Relaxed structures from a DFT study of these cases:
- a Si dangling bond (backed by two Si and one O) with added F near the interface of HfO2/SiO2 on Si(001) (model 2)
- a Si dangling bond (backed by two Si and one O) near the interface of HfO2/SiO2 on Si(001) (model 2)

They can include metastable forms and reference structures, such as a clean host or a free molecule. Learned potentials proposed many of the starting structures, and made any amorphous part.

A periodic cell (FH4Hf33O130Si122, charge -1), relaxed in r2SCAN:
290
Lattice="10.8885 0 0 0 10.8885 0 -0.2638 -0.329 39.0348" pbc="T T T"
O 7.945 7.985 0.157
O 2.729 8.059 0.192
O 2.651 2.57 0.324
Si 9.017 9.173 0.539
Si 7.343 1.624 0.616
Si 1.641 6.889 0.568
Si 1.562 1.421 0.737
Si 8.964 3.423 0.698
Si 6.836 6.879 0.653
Si 3.82 9.183 0.709
Si 3.733 3.703 0.784
Si 10.778 8.023 1.707
Si 5.452 2.513 1.837
Si 8.02 5.226 1.873
Si 10.753 2.519 1.956
Si 2.604 5.309 2.046
Si 5.348 8.028 2.039
Si 2.653 10.713 2.03
Si 8.088 10.762 2.015
Si 9.463 6.622 3.146
Si 4.082 1.192 3.302
Si 1.196 3.937 3.332
Si 6.684 3.915 3.297
Si 1.187 9.345 3.265
Si 6.683 9.431 3.348
Si 9.52 1.119 3.395
Si 4.018 6.622 3.377
Si 8.101 7.983 4.528
Si 2.642 2.556 4.629
Si 8.095 2.555 4.63
Si 2.603 8.01 4.631
Si 5.348 5.237 4.711
Si 10.755 5.32 4.667
Si 10.765 10.604 4.778
Si 5.354 10.747 4.751
Si 1.291 1.163 5.991
Si 6.729 1.258 6.046
Si 9.423 3.92 6.024
Si 1.292 6.64 6.017
Si 6.739 6.637 5.978
Si 3.95 9.36 6.038
Si 3.97 3.9 6.051
Si 9.328 9.226 6.158
F 8.195 8.146 7.23
Si 10.836 2.56 7.347
Si 5.366 2.584 7.414
Si 2.631 5.288 7.395
Si 8.08 5.281 7.387
Si 0 7.98 7.421
Si 5.343 7.996 7.362
Si 2.635 10.743 7.406
Si 8.071 10.813 7.41
Si 4.016 1.199 8.749
Si 9.463 1.248 8.748
Si 1.273 3.923 8.745
Si 6.705 9.38 8.74
Si 6.736 3.948 8.779
Si 9.468 6.628 8.76
Si 3.99 6.66 8.762
Si 1.3 9.37 8.783
Si 2.661 2.573 10.078
Si 8.137 2.611 10.14
Si 5.36 5.308 10.133
Si 10.783 5.253 10.124
Si 8.081 8 10.11
Si 5.347 10.711 10.109
Si 10.758 10.702 10.101
Si 2.65 8.022 10.165
Si 1.266 1.195 11.37
Si 6.758 1.187 11.396
Si 4.018 3.915 11.48
Si 1.231 6.63 11.465
Si 6.74 6.661 11.504
Si 9.399 9.346 11.514
Si 4.018 9.393 11.533
Si 9.476 3.954 11.585
Si 2.579 -0.102 12.785
Si 0.022 2.524 12.824
Si 5.444 2.516 12.77
Si 2.61 5.286 12.797
Si 8.039 10.756 12.845
Si 8.049 5.312 12.941
Si 10.746 7.959 12.87
Si 5.428 8.05 12.883
Si 9.493 1.19 14.134
Si 3.969 1.272 14.108
Si 4.011 6.64 14.107
Si 1.255 9.374 14.122
Si 1.369 3.867 14.241
Si 6.723 3.831 14.256
Si 6.672 9.499 14.335
Si 9.346 6.707 14.376
Si 4.957 4.914 15.342
Si 3.385 3.136 15.443
Si 10.535 4.941 15.394
Si 2.817 8.186 15.377
Si 8.376 2.673 15.548
Si 10.645 10.55 15.467
Si 4.88 10.559 15.555
Si 8.282 8.477 15.711
O 9.425 3.867 15.935
O 3.876 9.313 15.933
O 9.524 9.489 16.069
H 0.407 0.302 16.646
O 0.434 5.351 16.748
O 2.114 7.472 16.67
H 5.252 5.259 16.765
O 5.058 0.411 17.018
O 8.043 1.901 16.958
O 3.79 2.73 17.024
O 7.558 8.325 17.206
Si 1.191 6.493 17.533
Si 4.646 1.699 17.923
O 0.031 7.391 18.217
Si 7.601 1.469 18.451
O 7.568 10.719 18.541
O 6.08 2.077 18.634
O 2.117 5.652 18.579
Si 7.581 9.106 18.627
O 3.898 7.449 19.127
O 3.59 1.502 19.176
O 6.342 8.534 19.546
O 8.893 8.611 19.46
O 4.183 9.973 19.451
O 8.644 2.043 19.567
Si 10.355 7.918 19.616
Si 3.067 6.2 19.742
Si 4.771 8.553 19.919
Si 3.642 0.346 20.269
O 4.165 5.169 20.289
O 0.579 8.793 20.332
O 10.478 3.808 20.6
O 9.98 6.603 20.567
Si 9.649 2.402 20.815
O 6.777 5.81 20.783
O 2.231 -0.109 20.985
O 10.731 1.152 21.003
O 2.027 6.589 20.959
Si 5.417 5.122 21.309
O 4.577 0.708 21.525
O 4.277 8.381 21.478
O 5.579 3.573 21.7
Hf 8.266 6.731 21.684
O 6.992 10.491 21.738
Hf 0.252 5.265 21.834
Hf 1.958 8.533 21.759
Si 1.012 0.56 21.941
O 8.79 2.452 22.204
O 9.127 8.659 22.248
Si 5.705 0.245 22.54
O 6.842 7.981 22.662
Si 7.727 9.381 22.68
O 0.675 10.041 22.727
O 9.189 5.47 22.809
O 5.087 5.771 22.823
O 1.65 1.617 22.937
O 0.576 7.384 23.01
O 0 3.763 23.106
O 2.056 5.045 23.154
O 6.104 1.514 23.481
Hf 5.411 3.54 23.637
Hf 4.933 7.733 23.64
O 2.931 8.223 23.569
O 5.415 10.011 23.712
Hf 9.121 3.344 23.937
Hf 1.632 3.219 24.144
Hf 10.371 8.888 24.066
O 8.173 10.089 24.068
O 3.691 2.79 24.325
O 7.206 4.004 24.292
Hf 1.965 6.584 24.497
O 8.955 7.75 25.017
Hf 6.704 0.378 25.239
O -0.114 2.428 25.227
O 3.83 6.542 25.189
O 8.277 1.87 25.283
O 6.159 7.509 25.306
O 0.662 5.244 25.382
O 0.097 10.278 25.446
O 0.664 7.85 25.653
O 5.221 4.34 25.878
O 9.109 4.496 25.934
Hf 9.977 6.355 26.147
O 5.845 1.924 26.173
O 2.064 3.353 26.163
Hf 9.818 0.845 26.299
Hf 3.922 2.677 26.435
Hf 7.182 3.589 26.408
Hf 7.487 8.549 26.495
O 5.731 10.01 26.457
O 8.229 10.476 26.553
Hf 5.173 6.259 26.763
Hf 0.24 3.721 27.042
O 3.311 0.88 27.194
Hf 1.232 9.463 27.178
O 3.105 8.718 27.291
O 6.861 5.226 27.535
O 8.952 7.538 27.516
O 9.735 2.34 27.693
O 0.059 0.063 27.902
O -0.15 5.566 27.89
O 6.234 7.75 27.877
Hf 4.523 10.062 28.149
O 3.819 6.101 28.237
O 7.256 2.787 28.311
O 3.858 3.373 28.342
O 1.122 2.697 28.534
O 0.754 8.065 28.513
O 6.464 10.061 29.104
Hf 2.832 1.71 29.156
Hf 2.729 7.604 29.242
O 2.364 10.228 29.183
Hf 9.927 7.127 29.317
O 4.645 0.826 29.371
Hf 10.483 1.378 29.458
Hf 7.171 4.479 29.531
O 8.61 0.714 29.611
Hf 6.617 1.255 29.562
O 4.417 8.561 29.672
O 8.878 5.435 29.753
Hf 6.367 8.07 29.939
Hf 4.105 4.651 30.004
O 5.899 5.978 29.994
O 8.509 8.371 30.115
O 5.671 3.153 30.264
O 1.427 1.232 30.524
O 2.689 5.946 30.498
O 2.907 3.157 30.826
O 10.49 10.411 30.787
O -0.159 6.441 31.014
O 1.867 8.202 31.048
O 10.463 2.834 31.052
Hf 1.622 10.171 31.187
Hf 8.511 10.279 31.239
O 7.852 3.797 31.374
O 7.036 1.089 31.497
Hf 9.699 4.714 31.578
O 6.742 9.214 31.677
Hf 1.362 2.694 32.036
O 3.379 10.403 32.039
O 4.934 4.683 32.137
Hf 1.564 6.518 32.246
Hf 6.159 2.841 32.325
O 0.813 4.574 32.474
O 5.433 7.372 32.525
O 1.112 0.696 32.914
O 4.744 1.567 32.918
Si 4.768 5.979 33.129
Si 6.183 8.703 33.122
O 8.853 10.324 33.205
Si 4.191 0.108 33.293
O 9.005 5.393 33.275
O 3.21 6.262 33.334
O 0.595 7.609 33.573
O 5.26 9.859 33.766
O 7.413 8.402 34.137
O 6.604 3.331 34.168
Si 1.656 0.896 34.43
O 1.58 2.597 34.361
O 5.641 5.766 34.458
O 3.146 0.324 34.553
Si 8.551 9.52 34.583
Si 9.251 5.151 34.845
O 10.194 3.813 34.973
Si 0.055 7.647 35.084
Si 6.415 4.547 35.197
O 9.923 8.903 35.202
Si 0.802 3.563 35.514
O 10.054 6.365 35.506
O 0.749 0.384 35.642
O 1.637 4.901 35.723
O 7.89 4.992 35.687
O 7.891 10.38 35.798
O 1.353 7.542 36.081
O 5.486 4.247 36.475
Si 1.942 6.161 36.73
O 0.73 2.658 36.845
O 3.559 6.167 36.895
Si 0.217 1.121 37.004
O 9.506 1.077 37.057
Si 8.336 -0.031 37.282
Si 4.687 5.173 37.537
O 7.103 0.669 38.085
O 1.148 5.865 38.121
O 8.986 9.637 38.145
O 0.834 0.45 38.322
H 9.084 3.477 38.346
O 3.925 4.102 38.445
O 5.768 6.049 38.351
H 4.183 9.464 38.54

A periodic cell (FH4Hf33O130Si122, net moment 1 μB), relaxed in r2SCAN:
290
Lattice="10.8885 0 0 0 10.8885 0 -0.2638 -0.329 39.0348" pbc="T T T"
O 7.907 8.03 0.137
O 2.717 8.083 0.217
O 2.638 2.591 0.306
Si 8.993 9.202 0.512
Si 7.33 1.653 0.597
Si 1.628 6.906 0.553
Si 6.817 6.91 0.633
Si 1.548 1.444 0.704
Si 8.952 3.463 0.684
Si 3.819 9.208 0.696
Si 3.716 3.729 0.754
Si 10.74 8.039 1.678
Si 5.437 2.548 1.81
Si 10.748 2.554 1.927
Si 8.009 5.274 1.859
Si 2.594 5.327 2.032
Si 5.342 8.053 2.041
Si 2.648 10.747 1.998
Si 8.068 10.784 2.002
Si 9.44 6.661 3.166
Si 1.165 9.364 3.192
Si 4.067 1.229 3.272
Si 1.183 3.962 3.316
Si 6.662 3.964 3.26
Si 9.485 1.177 3.354
Si 3.99 6.656 3.362
Si 6.673 9.458 3.358
Si 2.64 2.595 4.609
Si 8.064 2.611 4.593
Si 2.531 8.03 4.581
Si 8.089 8.026 4.592
Si 5.34 5.28 4.689
Si 10.737 5.334 4.655
Si 10.813 10.698 4.684
Si 5.321 10.778 4.722
Si 1.292 1.21 5.991
Si 6.716 1.281 5.992
Si 3.972 3.94 6.04
Si 9.394 3.951 6.012
Si 1.242 6.669 6.009
Si 6.726 6.666 5.989
Si 3.873 9.39 5.954
Si 9.433 9.351 6.027
Si 5.239 7.999 7.242
Si 10.797 2.572 7.339
Si 8.093 10.808 7.301
Si 5.359 2.593 7.393
Si 2.614 5.319 7.383
Si 8.048 5.304 7.391
Si 10.799 8.012 7.402
Si 2.61 10.751 7.391
Si 6.273 9.787 8.296
Si 9.445 1.214 8.73
Si 3.958 1.256 8.725
Si 1.259 3.932 8.725
Si 9.494 6.58 8.746
Si 6.717 3.949 8.776
Si 3.994 6.669 8.756
Si 1.266 9.373 8.761
F 7.192 8.601 9.485
Si 5.266 -0.079 10.109
Si 2.627 2.605 10.083
Si 8.127 2.599 10.118
Si 10.805 5.238 10.133
Si 5.361 5.302 10.135
Si 2.637 8.026 10.143
Si 10.756 10.695 10.099
Si 8.322 7.721 10.393
Si 1.272 1.18 11.369
Si 6.765 1.18 11.394
Si 4.02 3.909 11.489
Si 1.248 6.628 11.472
Si 4.032 9.376 11.51
Si 9.479 3.923 11.579
Si 6.746 6.525 11.622
Si 9.479 9.344 11.59
Si 0.031 2.502 12.82
Si 5.45 2.499 12.78
Si 2.616 5.275 12.805
Si 8.033 10.735 12.847
Si 2.593 10.764 12.774
Si 10.796 7.927 12.932
Si 5.445 8.036 12.881
Si 8.074 5.214 13.025
Si 9.493 1.177 14.126
Si 3.97 1.252 14.106
Si 4.016 6.632 14.108
Si 1.371 3.849 14.24
Si 1.29 9.373 14.15
Si 6.715 3.773 14.316
Si 6.676 9.483 14.341
Si 9.36 6.677 14.41
Si 3.387 3.119 15.446
Si 4.953 4.904 15.354
Si 10.548 4.909 15.421
Si 2.834 8.171 15.406
Si 10.65 10.543 15.469
Si 8.385 2.632 15.581
Si 4.888 10.546 15.565
Si 8.286 8.461 15.725
O 9.434 3.832 15.945
O 3.907 9.287 15.952
O 9.535 9.469 16.047
H 0.394 0.311 16.646
O 2.106 7.447 16.669
O 0.472 5.304 16.756
H 5.231 5.26 16.776
O 5.07 0.414 17.008
O 8.077 1.845 16.973
O 3.796 2.715 17.015
O 7.556 8.321 17.203
Si 1.203 6.46 17.555
Si 4.657 1.693 17.931
O 0.028 7.338 18.228
Si 7.61 1.446 18.476
O 6.094 2.078 18.62
O 2.15 5.628 18.58
Si 7.582 9.088 18.642
O 7.55 10.7 18.554
O 3.884 7.462 19.121
O 3.6 1.496 19.174
O 8.915 8.61 19.435
O 4.217 9.981 19.448
O 6.346 8.5 19.544
O 8.652 2.025 19.578
Si 10.358 7.894 19.627
Si 3.084 6.198 19.752
Si 4.774 8.549 19.922
Si 3.651 0.341 20.274
O 4.203 5.185 20.282
O 0.594 8.772 20.317
O 10.474 3.811 20.592
O 9.971 6.595 20.588
Si 9.657 2.403 20.83
O 6.81 5.794 20.806
O 2.236 -0.119 20.972
O 10.742 1.157 21.014
O 2.034 6.571 20.958
Si 5.438 5.12 21.322
O 4.58 0.709 21.53
O 4.276 8.377 21.475
O 5.58 3.568 21.705
Hf 8.28 6.709 21.74
O 6.988 10.477 21.729
Hf 0.267 5.249 21.848
Hf 1.96 8.52 21.764
Si 1.025 0.553 21.943
O 8.786 2.454 22.207
O 9.13 8.651 22.24
Si 5.709 0.236 22.542
O 6.849 7.975 22.675
Si 7.732 9.377 22.677
O 0.681 10.029 22.717
O 5.098 5.772 22.829
O 1.678 1.592 22.946
O 9.223 5.449 22.853
O 0.581 7.377 23.007
O 0.021 3.717 23.082
O 2.059 5.037 23.158
O 6.116 1.505 23.478
Hf 5.423 3.524 23.644
O 2.935 8.215 23.569
Hf 4.939 7.728 23.651
O 5.42 10.003 23.713
Hf 9.14 3.343 23.943
Hf 1.646 3.204 24.144
Hf 10.375 8.888 24.07
O 8.188 10.095 24.055
O 3.701 2.778 24.327
O 7.218 3.999 24.291
Hf 1.967 6.579 24.502
O 8.955 7.75 25.01
Hf 6.716 0.376 25.239
O -0.103 2.425 25.228
O 3.832 6.539 25.194
O 8.286 1.868 25.283
O 6.162 7.503 25.312
O 0.653 5.239 25.369
O 0.106 10.278 25.443
O 0.665 7.847 25.65
O 5.228 4.337 25.876
O 9.113 4.49 25.939
Hf 9.975 6.352 26.142
O 5.852 1.924 26.165
O 2.074 3.363 26.161
Hf 9.825 0.843 26.298
Hf 3.929 2.676 26.437
Hf 7.189 3.587 26.409
Hf 7.486 8.547 26.501
O 5.739 10.009 26.458
O 8.238 10.47 26.546
Hf 5.175 6.253 26.768
Hf 0.245 3.722 27.039
O 3.315 0.879 27.194
Hf 1.237 9.464 27.181
O 3.109 8.715 27.293
O 6.863 5.225 27.538
O 8.951 7.535 27.514
O 9.737 2.341 27.691
O 0.06 0.062 27.903
O -0.144 5.569 27.884
O 6.23 7.75 27.88
Hf 4.526 10.06 28.148
O 3.82 6.098 28.243
O 7.254 2.787 28.313
O 3.863 3.372 28.343
O 1.125 2.696 28.528
O 0.756 8.065 28.514
O 6.468 10.061 29.105
Hf 2.834 1.711 29.154
Hf 2.731 7.605 29.244
O 2.361 10.225 29.179
Hf 9.929 7.125 29.313
O 4.644 0.822 29.373
Hf 10.482 1.382 29.453
Hf 7.172 4.479 29.532
O 8.609 0.718 29.613
Hf 6.614 1.255 29.563
O 8.883 5.43 29.749
O 4.417 8.563 29.675
Hf 6.366 8.068 29.94
Hf 4.105 4.653 30.004
O 5.901 5.978 29.998
O 8.509 8.369 30.113
O 5.67 3.155 30.268
O 1.425 1.235 30.518
O 2.69 5.948 30.505
O 2.906 3.159 30.823
O 10.488 10.41 30.785
O 10.463 2.844 31.042
O -0.162 6.444 31.015
O 1.867 8.204 31.049
Hf 1.619 10.173 31.179
Hf 8.51 10.276 31.227
O 7.85 3.802 31.381
O 7.03 1.092 31.498
Hf 9.696 4.718 31.577
O 6.74 9.213 31.679
Hf 1.36 2.701 32.026
O 3.371 10.413 32.04
O 4.928 4.686 32.142
Hf 1.56 6.522 32.243
Hf 6.157 2.841 32.324
O 0.808 4.577 32.48
O 5.422 7.377 32.529
O 1.104 0.708 32.908
O 4.738 1.574 32.929
Si 4.757 5.983 33.13
Si 6.172 8.708 33.12
O 8.851 10.328 33.198
Si 4.183 0.114 33.294
O 9 5.406 33.276
O 3.2 6.263 33.345
O 0.583 7.619 33.569
O 5.251 9.864 33.767
O 7.4 8.412 34.143
O 6.604 3.334 34.173
Si 1.649 0.904 34.42
O 1.58 2.605 34.363
O 5.631 5.772 34.463
O 3.134 0.325 34.556
Si 8.541 9.529 34.571
Si 9.246 5.162 34.842
O 10.188 3.824 34.977
Si 0.04 7.66 35.074
Si 6.415 4.554 35.189
O 9.906 8.912 35.209
Si 0.8 3.574 35.502
O 10.052 6.373 35.512
O 0.729 0.397 35.631
O 1.635 4.912 35.72
O 7.886 5.004 35.691
O 7.882 10.404 35.785
O 1.339 7.564 36.079
O 5.488 4.262 36.478
Si 1.932 6.181 36.708
O 0.728 2.676 36.843
O 3.549 6.198 36.884
Si 0.203 1.143 36.982
O 9.491 1.115 37.058
Si 8.323 0.003 37.258
Si 4.674 5.197 37.511
O 7.092 0.699 38.077
O 1.148 5.886 38.114
O 8.973 9.676 38.137
O 0.812 0.464 38.307
H 9.071 3.516 38.334
O 5.741 6.074 38.35
O 3.902 4.136 38.428
H 4.183 9.47 38.52

A periodic cell (FH4Hf33O130Si122, charge +1), relaxed in r2SCAN:
290
Lattice="10.8885 0 0 0 10.8885 0 -0.2638 -0.329 39.0348" pbc="T T T"
O 7.902 7.977 0.169
O 2.703 8.053 0.244
O 2.632 2.55 0.328
Si 1.614 6.869 0.545
Si 8.983 9.16 0.511
Si 7.331 1.61 0.589
Si 6.803 6.861 0.645
Si 1.54 1.4 0.703
Si 8.948 3.428 0.681
Si 3.809 9.174 0.704
Si 3.717 3.686 0.751
Si 10.726 8.001 1.675
Si 5.433 2.478 1.797
Si 10.738 2.515 1.928
Si 7.997 5.222 1.878
Si 2.579 5.284 2.016
Si 5.335 8.018 2.047
Si 2.64 10.71 2.013
Si 8.072 10.749 2.008
Si 9.428 6.632 3.174
Si 1.141 9.329 3.19
Si 4.071 1.182 3.289
Si 1.177 3.925 3.311
Si 6.667 3.861 3.256
Si 3.977 6.606 3.343
Si 9.488 1.139 3.368
Si 6.67 9.425 3.359
Si 8.067 2.538 4.645
Si 2.635 2.554 4.603
Si 5.306 5.171 4.628
Si 10.726 5.299 4.647
Si 2.498 7.971 4.555
Si 8.075 8.007 4.607
Si 5.333 10.728 4.748
Si 10.81 10.667 4.706
Si 6.713 6.534 5.895
Si 3.822 9.341 5.917
Si 1.31 1.182 6.003
Si 3.956 3.888 6.044
Si 9.402 3.926 6.025
Si 1.222 6.636 6.008
Si 6.721 1.215 6.07
Si 9.422 9.339 6.061
Si 5.038 7.694 7.043
Si -0.029 2.603 7.342
Si 8.204 -0.026 7.42
Si 5.371 2.584 7.413
Si 2.594 5.283 7.371
Si 8.053 5.296 7.394
Si 10.802 8 7.406
Si 2.628 10.717 7.411
F 6.12 8.819 7.832
Si 4.023 1.2 8.737
Si 9.544 1.308 8.771
Si 1.276 3.944 8.751
Si 6.727 3.955 8.787
Si 3.937 6.61 8.785
Si 9.428 6.657 8.751
Si 1.26 9.372 8.774
Si 7.033 9.687 9.055
Si 2.677 2.591 10.08
Si 8.16 2.647 10.139
Si 5.372 5.319 10.144
Si 10.785 5.298 10.115
Si 10.791 10.734 10.126
Si 5.36 -0.077 10.195
Si 8.157 8.007 10.21
Si 2.644 8.052 10.152
Si 1.294 1.225 11.388
Si 6.804 1.265 11.461
Si 4.028 3.936 11.494
Si 1.242 6.663 11.472
Si 6.728 6.683 11.533
Si 4.035 9.402 11.54
Si 9.487 3.996 11.587
Si 9.464 9.397 11.58
Si 2.611 -0.071 12.793
Si 0.035 2.557 12.823
Si 5.462 2.575 12.816
Si 2.614 5.306 12.802
Si 8.062 -0.099 12.885
Si 10.792 7.988 12.916
Si 5.43 8.075 12.917
Si 8.063 5.346 12.96
Si 3.994 1.298 14.125
Si 3.999 6.663 14.128
Si 1.295 9.419 14.147
Si 9.514 1.238 14.156
Si 1.384 3.884 14.244
Si 6.74 3.883 14.298
Si 9.367 6.739 14.394
Si 6.688 9.527 14.356
Si 4.959 4.952 15.371
Si 10.561 4.968 15.403
Si 2.825 8.217 15.422
Si 3.399 3.159 15.468
Si 10.671 10.594 15.484
Si 8.391 2.71 15.586
Si 4.902 10.589 15.582
Si 8.301 8.508 15.735
O 9.442 3.907 15.943
O 3.916 9.327 15.93
O 9.551 9.518 16.039
H 0.43 0.342 16.662
O 0.521 5.373 16.703
O 2.091 7.54 16.698
H 5.245 5.317 16.786
O 5.063 0.454 17.019
O 8.05 1.922 16.963
O 3.799 2.753 17.029
O 7.569 8.358 17.2
Si 1.206 6.513 17.568
Si 4.652 1.728 17.957
O -0.003 7.341 18.232
O 7.552 -0.147 18.516
Si 7.61 1.489 18.475
O 6.092 2.115 18.63
O 2.162 5.666 18.564
Si 7.588 9.13 18.645
O 3.9 7.478 19.114
O 3.591 1.521 19.185
O 8.926 8.665 19.425
O 4.21 10.006 19.436
O 6.346 8.542 19.53
O 8.663 2.055 19.563
Si 10.347 7.913 19.64
Si 3.094 6.219 19.752
Si 4.773 8.577 19.919
Si 3.642 0.355 20.281
O 4.209 5.197 20.27
O 0.602 8.778 20.308
O 10.475 3.835 20.584
O 9.951 6.614 20.594
Si 9.662 2.427 20.831
O 6.812 5.807 20.806
O 2.228 -0.105 20.969
O 10.741 1.176 21.012
O 2.039 6.586 20.952
Si 5.438 5.133 21.322
O 4.578 0.718 21.531
O 4.272 8.405 21.468
O 5.575 3.58 21.703
O 6.983 10.482 21.72
Hf 8.275 6.708 21.768
Hf 1.959 8.532 21.77
Si 1.017 0.564 21.945
Hf 0.267 5.26 21.86
O 8.778 2.474 22.197
O 9.126 8.653 22.23
Si 5.709 0.242 22.541
O 6.846 7.986 22.679
Si 7.734 9.386 22.67
O 0.672 10.036 22.71
O 5.095 5.789 22.823
O 1.677 1.595 22.949
O 9.232 5.452 22.873
O 0.58 7.384 23.003
O 0.023 3.711 23.07
O 2.054 5.046 23.153
O 6.121 1.51 23.474
Hf 5.424 3.521 23.644
O 2.936 8.22 23.57
Hf 4.939 7.734 23.66
O 5.425 10.011 23.714
Hf 9.141 3.347 23.945
O 8.201 10.109 24.041
Hf 1.646 3.21 24.145
Hf 10.369 8.896 24.072
O 3.699 2.781 24.324
O 7.218 4.002 24.29
Hf 1.966 6.585 24.504
O 8.951 7.754 25.009
Hf 6.719 0.374 25.238
O -0.104 2.428 25.226
O 3.83 6.54 25.194
O 8.286 1.868 25.28
O 6.162 7.499 25.314
O 0.651 5.238 25.363
O 0.109 10.279 25.441
O 0.66 7.847 25.649
O 5.226 4.333 25.873
O 9.111 4.488 25.939
Hf 9.972 6.351 26.138
O 5.851 1.92 26.159
O 2.074 3.364 26.161
Hf 9.825 0.842 26.294
Hf 3.926 2.669 26.435
Hf 7.187 3.583 26.409
Hf 7.481 8.543 26.508
O 5.741 10.005 26.458
O 8.24 10.465 26.538
Hf 5.17 6.246 26.768
Hf 0.244 3.72 27.039
O 3.311 0.872 27.191
Hf 1.237 9.459 27.183
O 3.108 8.704 27.293
O 6.858 5.218 27.541
O 8.947 7.526 27.515
O 9.735 2.337 27.689
O 0.057 0.057 27.901
O -0.144 5.568 27.88
O 6.222 7.742 27.881
Hf 4.526 10.049 28.145
O 3.817 6.087 28.245
O 7.25 2.778 28.312
O 3.863 3.361 28.342
O 1.123 2.69 28.527
O 0.754 8.058 28.514
Hf 2.831 1.701 29.149
O 6.47 10.049 29.106
Hf 2.729 7.594 29.242
O 2.358 10.215 29.176
Hf 9.929 7.112 29.311
O 4.641 0.81 29.371
Hf 10.479 1.374 29.448
Hf 7.169 4.469 29.532
O 8.606 0.707 29.612
Hf 6.611 1.244 29.561
O 8.884 5.415 29.747
O 4.413 8.554 29.677
Hf 6.362 8.055 29.937
Hf 4.103 4.641 30.003
O 5.898 5.966 30.002
O 8.507 8.357 30.111
O 5.667 3.143 30.27
O 1.42 1.224 30.515
O 2.689 5.936 30.509
O 2.903 3.148 30.822
O 10.485 10.396 30.784
O 10.461 2.835 31.04
O -0.167 6.43 31.019
O 1.863 8.19 31.051
Hf 1.617 10.16 31.171
Hf 8.507 10.258 31.217
O 7.845 3.793 31.385
O 7.023 1.078 31.498
Hf 9.692 4.703 31.578
O 6.736 9.192 31.681
Hf 1.357 2.687 32.021
O 3.365 10.401 32.042
O 4.924 4.671 32.148
Hf 1.558 6.505 32.238
Hf 6.153 2.824 32.321
O 0.803 4.561 32.488
O 5.408 7.359 32.544
O 1.096 0.692 32.907
O 4.732 1.562 32.94
Si 4.745 5.963 33.137
Si 6.164 8.691 33.121
O 8.853 10.303 33.195
Si 4.18 0.099 33.295
O 9.001 5.382 33.288
O 3.188 6.239 33.358
O 0.579 7.597 33.574
O 5.248 9.851 33.771
O 7.392 8.39 34.147
O 6.611 3.314 34.175
Si 1.644 0.879 34.415
O 1.571 2.579 34.376
O 5.614 5.749 34.477
O 3.127 0.302 34.56
Si 8.539 9.501 34.56
Si 9.242 5.139 34.851
O 10.176 3.796 35.005
Si 0.035 7.635 35.074
Si 6.415 4.535 35.185
O 9.897 8.884 35.219
Si 0.792 3.541 35.509
O 10.056 6.345 35.527
O 0.721 0.368 35.631
O 1.635 4.875 35.733
O 7.879 4.991 35.702
O 7.885 10.38 35.782
O 1.336 7.539 36.086
O 5.493 4.232 36.484
Si 1.923 6.152 36.7
O 0.725 2.643 36.859
O 3.538 6.166 36.91
Si 0.206 1.109 36.98
O 9.493 1.076 37.094
Si 8.324 -0.038 37.252
Si 4.668 5.158 37.506
O 7.09 0.649 38.083
O 1.135 5.859 38.114
O 8.958 9.628 38.142
O 0.816 0.422 38.311
H 9.073 3.497 38.339
O 3.908 4.086 38.431
O 5.723 6.03 38.374
H 4.174 9.441 38.534
